Relaxed structures from a DFT study of the Σ57 (558)[1-10] symmetric tilt grain boundary in bcc W

They can include metastable forms and reference structures, such as a clean host or a free molecule. Learned potentials proposed many of the starting structures, and made any amorphous part.

One form of the boundary (W86), relaxed in r2SCAN:
86
Lattice="4.4816 0 0 2.2408 11.9627 0 0 0 25.9491" pbc="T T T"
W 3.361 2.67 0.361
W 3.361 5.395 0.574
W 3.361 8.151 0.73
W 3.361 10.939 1.142
W 1.12 1.636 1.592
W 1.12 4.332 1.816
W 5.602 7.066 1.929
W 5.602 9.826 2.179
W 3.361 0.66 2.829
W 3.361 3.353 3.077
W 3.361 6.078 3.163
W 3.361 8.794 3.243
W 3.361 11.473 3.931
W 1.12 2.183 4.48
W 1.12 4.893 4.53
W 5.602 7.553 4.556
W 5.602 10.235 4.678
W 3.361 8.479 5.812
W 3.361 3.066 5.914
W 3.361 5.763 5.87
W 3.361 0.433 6.123
W 5.602 9.44 7.021
W 5.602 6.738 7.112
W 1.12 4.031 7.207
W 1.12 1.326 7.388
W 3.361 10.63 7.888
W 3.361 7.805 8.333
W 3.361 5.064 8.476
W 3.361 2.351 8.672
W 5.602 11.636 9.029
W 5.602 8.87 9.51
W 5.602 6.11 9.706
W 1.12 3.367 9.883
W 1.12 0.679 10.214
W 3.361 9.94 10.617
W 3.361 7.184 10.923
W 3.361 4.434 11.102
W 3.361 1.697 11.389
W 5.602 10.963 11.782
W 5.602 8.249 12.133
W 1.12 5.499 12.319
W 1.12 2.741 12.555
W 1.12 0.007 12.969
W 3.361 9.292 13.336
W 3.361 6.567 13.548
W 3.361 3.811 13.705
W 3.361 1.024 14.117
W 5.602 10.327 14.567
W 5.602 7.631 14.791
W 1.12 4.897 14.903
W 1.12 2.137 15.154
W 3.361 11.303 15.803
W 3.361 5.885 16.138
W 3.361 8.609 16.052
W 3.361 3.168 16.218
W 3.361 0.49 16.906
W 1.12 4.41 17.531
W 5.602 7.07 17.504
W 5.602 9.779 17.454
W 1.12 1.727 17.653
W 3.361 3.484 18.787
W 3.361 6.2 18.845
W 3.361 8.897 18.889
W 3.361 11.53 19.097
W 1.12 2.523 19.995
W 1.12 5.225 20.087
W 5.602 7.931 20.181
W 5.602 10.637 20.362
W 3.361 1.333 20.862
W 3.361 4.158 21.308
W 3.361 6.899 21.45
W 3.361 9.612 21.647
W 1.12 0.326 22.003
W 1.12 3.093 22.484
W 1.12 5.853 22.681
W 5.602 8.596 22.857
W 5.602 11.284 23.188
W 3.361 2.023 23.591
W 3.361 4.778 23.897
W 3.361 7.528 24.077
W 3.361 10.266 24.364
W 1.12 0.999 24.757
W 1.12 3.714 25.108
W 5.602 6.463 25.293
W 5.602 9.222 25.529
W 5.602 11.956 25.943

One form of the boundary (W86), relaxed in r2SCAN:
86
Lattice="4.4816 0 0 2.2408 11.9627 0 0 0 25.9492" pbc="T T T"
W 3.361 0.999 0.082
W 3.361 3.713 0.432
W 3.361 6.463 0.618
W 3.361 9.222 0.854
W 3.361 11.955 1.268
W 1.12 2.67 1.635
W 1.12 5.395 1.848
W 5.602 8.151 2.004
W 5.602 10.939 2.416
W 3.361 1.636 2.866
W 3.361 4.331 3.09
W 3.361 7.066 3.203
W 3.361 9.826 3.453
W 1.12 0.659 4.102
W 1.12 3.353 4.351
W 5.602 6.078 4.437
W 5.602 8.794 4.517
W 5.602 11.473 5.205
W 3.361 2.183 5.754
W 3.361 4.893 5.803
W 3.361 7.553 5.83
W 3.361 10.236 5.952
W 1.12 5.763 7.144
W 5.602 8.479 7.086
W 1.12 3.066 7.188
W 1.12 0.433 7.397
W 3.361 9.44 8.295
W 3.361 6.738 8.386
W 3.361 4.032 8.48
W 3.361 1.326 8.662
W 5.602 10.63 9.161
W 5.602 7.805 9.607
W 1.12 5.064 9.75
W 1.12 2.351 9.946
W 3.361 11.637 10.302
W 3.361 8.87 10.784
W 3.361 6.11 10.98
W 3.361 3.367 11.157
W 3.361 0.679 11.487
W 5.602 9.94 11.89
W 5.602 7.185 12.197
W 1.12 4.435 12.376
W 1.12 1.697 12.663
W 3.361 10.964 13.056
W 3.361 8.249 13.407
W 3.361 5.5 13.593
W 3.361 2.741 13.829
W 3.361 0.007 14.243
W 5.602 9.293 14.609
W 5.602 6.568 14.822
W 1.12 3.811 14.979
W 1.12 1.024 15.391
W 3.361 10.327 15.841
W 3.361 7.631 16.065
W 3.361 4.897 16.177
W 3.361 2.137 16.428
W 5.602 11.303 17.077
W 5.602 8.61 17.325
W 1.12 5.885 17.412
W 1.12 3.169 17.492
W 1.12 0.49 18.18
W 3.361 9.779 18.728
W 3.361 4.41 18.805
W 3.361 7.07 18.778
W 3.361 1.727 18.927
W 1.12 3.484 20.061
W 5.602 6.199 20.119
W 5.602 8.896 20.163
W 5.602 11.529 20.371
W 3.361 2.522 21.269
W 3.361 5.225 21.361
W 3.361 7.931 21.455
W 3.361 10.636 21.636
W 1.12 1.333 22.136
W 1.12 4.157 22.582
W 5.602 6.899 22.724
W 5.602 9.611 22.921
W 3.361 0.326 23.277
W 3.361 3.093 23.758
W 3.361 5.853 23.955
W 3.361 8.596 24.131
W 3.361 11.284 24.462
W 1.12 2.023 24.865
W 1.12 4.778 25.171
W 5.602 7.528 25.351
W 5.602 10.266 25.638

One form of the boundary (W170), relaxed in r2SCAN:
170
Lattice="8.9633 0 0 2.2408 11.9627 0 0 0 25.7007" pbc="T T T"
W 4.481 5.669 0.352
W 8.962 5.676 0.363
W 4.48 8.344 0.697
W 8.964 8.339 0.711
W 4.476 11.067 0.881
W 8.968 11.068 0.88
W 2.223 1.865 1.052
W 6.739 1.866 1.051
W 2.211 4.668 1.534
W 6.751 4.667 1.532
W 2.227 7.311 1.987
W 6.735 7.31 1.991
W 2.24 10.037 2.136
W 6.723 10.022 2.137
W 4.481 0.763 2.233
W 8.962 0.82 2.254
W 4.48 3.472 2.322
W 8.963 3.676 2.684
W 4.481 6.419 3.193
W 8.964 6.327 3.321
W 4.475 9.045 3.412
W 8.968 9.044 3.405
W 2.255 2.484 3.54
W 6.707 2.486 3.538
W 4.475 11.747 3.459
W 8.97 11.744 3.459
W 4.483 4.251 4.632
W 4.483 1.564 4.761
W 8.962 1.652 4.781
W 6.741 8.14 4.815
W 2.221 8.156 4.818
W 2.242 10.892 4.792
W 6.721 10.851 4.78
W 2.092 5.464 5.115
W 6.877 5.454 5.11
W 2.227 2.828 6.04
W 6.738 2.825 6.04
W 2.24 0.085 6.133
W 6.724 0.079 6.132
W 4.48 9.304 6.215
W 8.964 9.314 6.215
W 4.481 6.597 6.405
W 8.965 6.568 6.395
W 8.964 3.897 6.975
W 4.484 3.824 7.099
W 8.963 1.084 7.349
W 4.483 1.065 7.353
W 2.243 10.296 7.471
W 6.721 10.289 7.466
W 2.241 7.575 7.647
W 6.722 7.572 7.642
W 2.227 4.944 8.109
W 6.738 4.942 8.108
W 2.236 2.158 8.531
W 6.729 2.157 8.531
W 4.479 11.354 8.702
W 8.967 11.357 8.706
W 4.479 8.618 8.901
W 8.966 8.616 8.898
W 4.482 5.952 9.253
W 8.963 5.955 9.26
W 8.963 3.237 9.646
W 4.483 3.221 9.682
W 4.482 0.462 9.92
W 8.963 0.464 9.917
W 2.24 9.657 10.125
W 6.723 9.662 10.095
W 6.723 6.957 10.447
W 2.241 6.957 10.456
W 2.238 4.273 10.828
W 6.726 4.271 10.832
W 2.234 1.534 11.125
W 6.73 1.53 11.124
W 4.473 10.727 11.313
W 8.973 10.727 11.314
W 4.472 7.978 11.625
W 8.974 7.977 11.626
W 4.481 5.291 12.02
W 8.964 5.289 12.019
W 4.481 2.6 12.339
W 8.966 2.596 12.334
W 2.242 11.788 12.527
W 6.723 11.808 12.512
W 6.722 9.057 12.701
W 2.242 9.001 12.82
W 2.242 6.287 13.213
W 6.723 6.293 13.202
W 6.724 3.618 13.547
W 2.24 3.624 13.561
W 2.236 0.895 13.731
W 6.728 0.896 13.732
W 4.465 10.096 13.901
W 8.981 10.097 13.902
W 4.453 7.296 14.383
W 8.993 7.295 14.384
W 4.469 4.652 14.841
W 8.977 4.651 14.837
W 4.481 1.941 14.988
W 8.965 1.926 14.986
W 2.242 11.143 15.105
W 6.723 11.2 15.083
W 6.724 8.49 15.172
W 2.241 8.287 15.534
W 6.723 5.544 16.043
W 2.24 5.636 16.172
W 2.235 0.218 16.31
W 6.729 0.216 16.309
W 2.236 2.919 16.256
W 6.729 2.918 16.262
W 4.497 9.476 16.389
W 8.949 9.479 16.39
W 6.722 7.712 17.483
W 4.483 1.111 17.63
W 8.962 1.071 17.642
W 2.242 10.311 17.631
W 6.721 10.399 17.612
W 4.463 3.823 17.666
W 8.983 3.806 17.669
W 4.327 6.508 17.961
W 9.113 6.499 17.965
W 4.466 9.138 18.89
W 8.977 9.135 18.89
W 4.48 11.884 18.983
W 8.964 11.878 18.983
W 2.24 2.648 19.065
W 6.724 2.659 19.065
W 2.239 5.394 19.245
W 6.723 5.365 19.256
W 2.24 8.066 19.826
W 6.721 8.138 19.949
W 2.241 10.879 20.199
W 6.721 10.898 20.203
W 4.483 1.674 20.316
W 8.961 1.666 20.321
W 4.482 4.391 20.492
W 8.963 4.387 20.497
W 4.466 7.021 20.958
W 8.977 7.019 20.959
W 4.475 9.805 21.381
W 8.968 9.804 21.381
W 2.237 0.606 21.556
W 6.725 0.609 21.553
W 2.238 3.347 21.749
W 6.725 3.345 21.752
W 2.241 6.008 22.11
W 6.722 6.011 22.103
W 2.241 8.725 22.497
W 6.721 8.742 22.532
W 2.241 11.499 22.767
W 6.722 11.5 22.77
W 4.481 2.301 22.946
W 8.964 2.306 22.975
W 4.481 5.005 23.298
W 8.963 5.006 23.306
W 4.478 7.692 23.682
W 8.966 7.69 23.679
W 4.474 10.433 23.974
W 8.97 10.429 23.975
W 2.231 1.235 24.164
W 6.731 1.236 24.164
W 2.23 3.986 24.477
W 6.732 3.985 24.475
W 2.24 6.674 24.869
W 6.723 6.672 24.87
W 2.238 9.367 25.185
W 6.723 9.363 25.189
W 4.482 0.155 25.363
W 8.963 0.175 25.377
W 4.482 2.906 25.551
W 8.962 2.962 25.67

One form of the boundary (W178), relaxed in r2SCAN:
178
Lattice="8.9633 0 0 2.2408 11.9627 0 0 0 26.8525" pbc="T T T"
W 5.604 11.758 0.305
W 7.844 2.449 0.384
W 3.361 2.506 0.407
W 3.361 5.196 0.507
W 7.844 5.179 0.505
W 3.35 7.895 0.638
W 7.856 7.889 0.638
W 3.335 10.549 1.073
W 7.873 10.543 1.064
W 1.105 1.413 1.579
W 5.619 1.413 1.581
W 1.117 4.156 1.774
W 5.607 4.157 1.771
W 5.604 6.853 1.945
W 10.084 6.859 1.928
W 5.603 9.529 2.243
W 10.085 9.521 2.234
W 7.843 0.305 2.629
W 3.362 0.371 2.761
W 3.362 3.125 2.993
W 7.843 3.102 2.975
W 3.361 5.837 3.182
W 7.845 5.828 3.179
W 3.361 8.51 3.436
W 7.845 8.507 3.434
W 3.351 11.236 3.793
W 7.854 11.231 3.784
W 1.112 2.058 4.175
W 5.61 2.061 4.172
W 1.118 4.783 4.428
W 5.605 4.779 4.432
W 5.604 7.469 4.658
W 10.083 7.468 4.661
W 5.598 10.183 4.935
W 10.088 10.183 4.927
W 3.359 1.017 5.337
W 7.846 1.003 5.301
W 3.362 3.746 5.649
W 7.842 3.74 5.643
W 3.362 6.425 5.899
W 7.843 6.42 5.897
W 3.362 9.137 6.12
W 7.843 9.132 6.112
W 7.846 11.893 6.411
W 3.359 11.913 6.452
W 1.119 2.712 6.843
W 5.604 2.706 6.853
W 5.602 5.38 7.149
W 1.121 5.377 7.153
W 5.602 8.083 7.332
W 10.085 8.087 7.326
W 5.597 10.833 7.535
W 10.09 10.831 7.533
W 3.346 1.684 7.987
W 7.858 1.677 7.975
W 3.362 4.327 8.419
W 7.842 4.321 8.418
W 3.362 7.034 8.581
W 7.843 7.027 8.578
W 7.844 9.747 8.702
W 3.36 9.765 8.709
W 5.603 0.547 8.975
W 1.119 0.625 9.103
W 1.119 3.308 9.673
W 5.603 3.338 9.664
W 5.601 6.043 9.842
W 10.084 6.05 9.843
W 5.603 8.769 9.921
W 10.084 8.765 9.925
W 5.588 11.512 10.026
W 10.098 11.51 10.022
W 3.211 2.202 10.959
W 7.996 2.192 10.958
W 3.34 4.9 11.243
W 7.86 4.883 11.246
W 3.363 7.627 11.268
W 7.841 7.587 11.278
W 3.361 10.339 11.279
W 7.842 10.258 11.299
W 5.602 0.986 11.43
W 5.616 11.179 12.523
W 10.068 11.18 12.521
W 5.597 5.795 12.649
W 5.596 8.485 12.604
W 10.088 8.481 12.604
W 1.119 3.077 12.734
W 1.124 5.794 12.655
W 5.599 3.175 12.851
W 1.118 0.415 13.357
W 5.6 0.204 13.731
W 3.36 9.514 13.81
W 7.843 9.456 13.833
W 3.36 6.784 13.931
W 7.843 6.767 13.933
W 3.348 4.073 14.065
W 7.854 4.068 14.064
W 3.331 1.42 14.491
W 7.87 1.413 14.499
W 10.099 10.55 15.005
W 5.585 10.55 15.007
W 5.597 7.805 15.197
W 10.087 7.807 15.2
W 1.12 5.104 15.355
W 5.6 5.11 15.372
W 1.119 2.441 15.661
W 5.601 2.433 15.669
W 3.361 11.657 16.056
W 7.842 11.592 16.187
W 7.842 8.837 16.419
W 3.361 8.86 16.401
W 3.359 6.135 16.605
W 7.843 6.126 16.608
W 3.359 3.456 16.86
W 7.843 3.453 16.863
W 3.35 0.732 17.21
W 7.853 0.727 17.219
W 5.594 9.902 17.599
W 10.092 9.904 17.601
W 5.599 7.184 17.858
W 10.086 7.18 17.855
W 1.121 4.494 18.088
W 5.6 4.493 18.084
W 1.116 1.779 18.353
W 5.606 1.78 18.361
W 3.358 10.96 18.727
W 7.845 10.946 18.764
W 3.362 8.223 19.069
W 7.842 8.217 19.075
W 3.361 5.543 19.324
W 7.842 5.538 19.325
W 3.361 2.831 19.538
W 7.842 2.826 19.546
W 3.358 0.069 19.837
W 7.845 0.05 19.878
W 5.6 9.256 20.28
W 10.085 9.251 20.27
W 5.602 6.582 20.575
W 10.083 6.586 20.58
W 1.119 3.876 20.753
W 5.602 3.88 20.758
W 1.114 1.132 20.96
W 5.607 1.13 20.962
W 3.346 10.285 21.402
W 7.858 10.279 21.413
W 3.362 7.641 21.845
W 7.842 7.636 21.845
W 3.361 4.936 22.004
W 7.842 4.928 22.007
W 3.36 2.216 22.129
W 7.844 2.197 22.135
W 5.601 11.415 22.401
W 10.085 11.338 22.529
W 5.601 8.625 23.09
W 10.085 8.655 23.1
W 5.602 3.193 23.348
W 1.12 5.913 23.269
W 5.603 5.92 23.269
W 1.106 0.453 23.449
W 1.121 3.197 23.351
W 5.616 0.451 23.452
W 3.208 9.771 24.385
W 7.993 9.761 24.385
W 7.843 1.624 24.706
W 3.362 1.705 24.725
W 7.841 4.336 24.694
W 3.363 4.376 24.704
W 3.344 7.079 24.673
W 7.864 7.063 24.67
W 5.602 10.976 24.856
W 1.136 0.783 25.947
W 5.588 0.784 25.949
W 1.116 3.481 26.03
W 5.608 3.478 26.03
W 5.607 6.167 26.075
W 10.08 6.168 26.082
W 10.085 8.886 26.16
W 5.605 8.788 26.277
W 10.086 11.547 26.784

The cleaved cell (W86, net moment 1.4 μB), relaxed in r2SCAN with forces of up to 0.12 eV/Å left:
86
Lattice="4.4816 0 0 2.2408 11.9627 0 0 0 38.9491" pbc="T T F"
W 3.362 8.366 7.036
W 3.362 5.674 7.246
W 3.362 2.953 7.518
W 3.362 0.215 7.802
W 5.602 9.458 8.029
W 5.602 6.749 8.24
W 1.121 4.029 8.496
W 1.121 1.308 8.811
W 3.362 10.589 9.042
W 3.362 7.837 9.454
W 3.362 5.116 9.718
W 3.362 2.379 9.997
W 5.602 11.605 10.306
W 5.602 8.89 10.615
W 5.602 6.161 10.903
W 1.121 3.418 11.176
W 1.121 0.675 11.491
W 3.362 9.931 11.828
W 3.362 7.219 12.132
W 3.362 4.471 12.372
W 3.362 1.706 12.68
W 5.602 10.95 13.024
W 5.602 8.26 13.336
W 1.121 5.533 13.554
W 1.121 2.759 13.815
W 1.121 0.009 14.22
W 3.362 9.301 14.558
W 3.362 6.59 14.767
W 3.362 3.84 14.947
W 3.362 1.038 15.354
W 5.602 10.337 15.789
W 5.602 7.649 16.013
W 1.121 4.921 16.138
W 1.121 2.155 16.395
W 3.362 11.32 17.025
W 3.362 8.631 17.275
W 3.362 5.912 17.375
W 3.362 3.19 17.462
W 3.362 0.49 18.143
W 5.602 7.066 18.736
W 5.602 9.775 18.684
W 1.121 4.406 18.766
W 1.121 1.732 18.887
W 3.362 3.478 20.027
W 3.362 6.196 20.087
W 3.362 8.886 20.127
W 3.362 11.52 20.333
W 1.121 2.517 21.227
W 1.121 5.223 21.327
W 5.602 7.927 21.423
W 5.602 10.628 21.6
W 3.362 1.333 22.099
W 3.362 4.165 22.544
W 3.362 6.901 22.7
W 3.362 9.6 22.894
W 1.121 0.315 23.231
W 1.121 3.098 23.713
W 1.121 5.865 23.928
W 5.602 8.589 24.108
W 5.602 11.267 24.414
W 3.362 2.013 24.793
W 3.362 4.789 25.123
W 3.362 7.531 25.347
W 3.362 10.237 25.608
W 1.121 0.978 25.954
W 1.121 3.733 26.295
W 5.602 6.487 26.54
W 5.602 9.206 26.801
W 5.602 11.922 27.14
W 3.362 2.685 27.477
W 3.362 5.433 27.772
W 3.362 8.16 28.03
W 3.362 10.882 28.335
W 1.121 1.646 28.658
W 1.121 4.393 28.952
W 5.602 7.119 29.216
W 5.602 9.835 29.49
W 3.362 0.624 29.91
W 3.362 3.311 30.144
W 3.362 6.033 30.443
W 3.362 8.748 30.695
W 3.362 11.453 30.921
W 1.121 2.22 31.151
W 1.121 4.965 31.433
W 5.602 7.677 31.694
W 5.602 10.362 31.913

The cleaved cell (W86, net moment 1 μB), relaxed in r2SCAN:
86
Lattice="4.4816 0 0 2.2408 11.9627 0 0 0 38.9491" pbc="T T F"
W 3.362 5.644 6.658
W 3.362 2.942 6.888
W 3.362 0.227 7.177
W 5.602 9.463 7.454
W 5.602 6.742 7.653
W 1.121 4.021 7.874
W 1.121 1.304 8.157
W 3.362 10.559 8.469
W 3.362 7.874 8.67
W 3.362 5.119 9.072
W 3.362 2.384 9.364
W 5.602 11.617 9.665
W 5.602 8.899 9.954
W 5.602 6.176 10.228
W 1.121 3.425 10.532
W 1.121 0.681 10.85
W 3.362 9.932 11.162
W 3.362 7.232 11.445
W 3.362 4.489 11.719
W 3.362 1.712 12.039
W 5.602 10.956 12.385
W 5.602 8.264 12.667
W 1.121 5.544 12.901
W 1.121 2.769 13.167
W 1.121 0.011 13.567
W 3.362 9.297 13.899
W 3.362 6.601 14.113
W 3.362 3.845 14.298
W 3.362 1.047 14.708
W 5.602 10.339 15.13
W 5.602 7.655 15.355
W 1.121 4.927 15.482
W 1.121 2.16 15.746
W 3.362 11.321 16.368
W 3.362 8.64 16.614
W 3.362 5.926 16.708
W 3.362 3.203 16.813
W 3.362 0.487 17.49
W 5.602 9.764 18.022
W 1.121 4.391 18.112
W 5.602 7.052 18.076
W 1.121 1.718 18.238
W 3.362 3.454 19.382
W 3.362 6.171 19.43
W 3.362 8.866 19.471
W 3.362 11.502 19.68
W 1.121 2.496 20.579
W 1.121 5.202 20.674
W 5.602 7.908 20.761
W 5.602 10.609 20.941
W 3.362 1.313 21.449
W 3.362 4.142 21.895
W 3.362 6.878 22.039
W 3.362 9.575 22.237
W 1.121 0.296 22.581
W 1.121 3.079 23.062
W 1.121 5.843 23.27
W 5.602 8.57 23.45
W 5.602 11.247 23.757
W 3.362 1.993 24.15
W 3.362 4.768 24.478
W 3.362 7.505 24.692
W 3.362 10.226 24.955
W 1.121 0.961 25.302
W 1.121 3.707 25.652
W 5.602 6.459 25.895
W 5.602 9.192 26.133
W 5.602 11.902 26.496
W 3.362 2.657 26.839
W 3.362 5.39 27.131
W 3.362 8.123 27.315
W 3.362 10.866 27.671
W 1.121 1.628 28.025
W 1.121 4.379 28.316
W 5.602 7.098 28.532
W 5.602 9.816 28.842
W 3.362 0.58 29.257
W 3.362 3.28 29.515
W 3.362 6.014 29.799
W 3.362 8.721 29.913
W 3.362 11.44 30.329
W 1.121 2.205 30.518
W 1.121 5.009 30.801
W 5.602 7.733 31.187
W 5.602 10.317 31.408
W 3.362 9.084 32.291
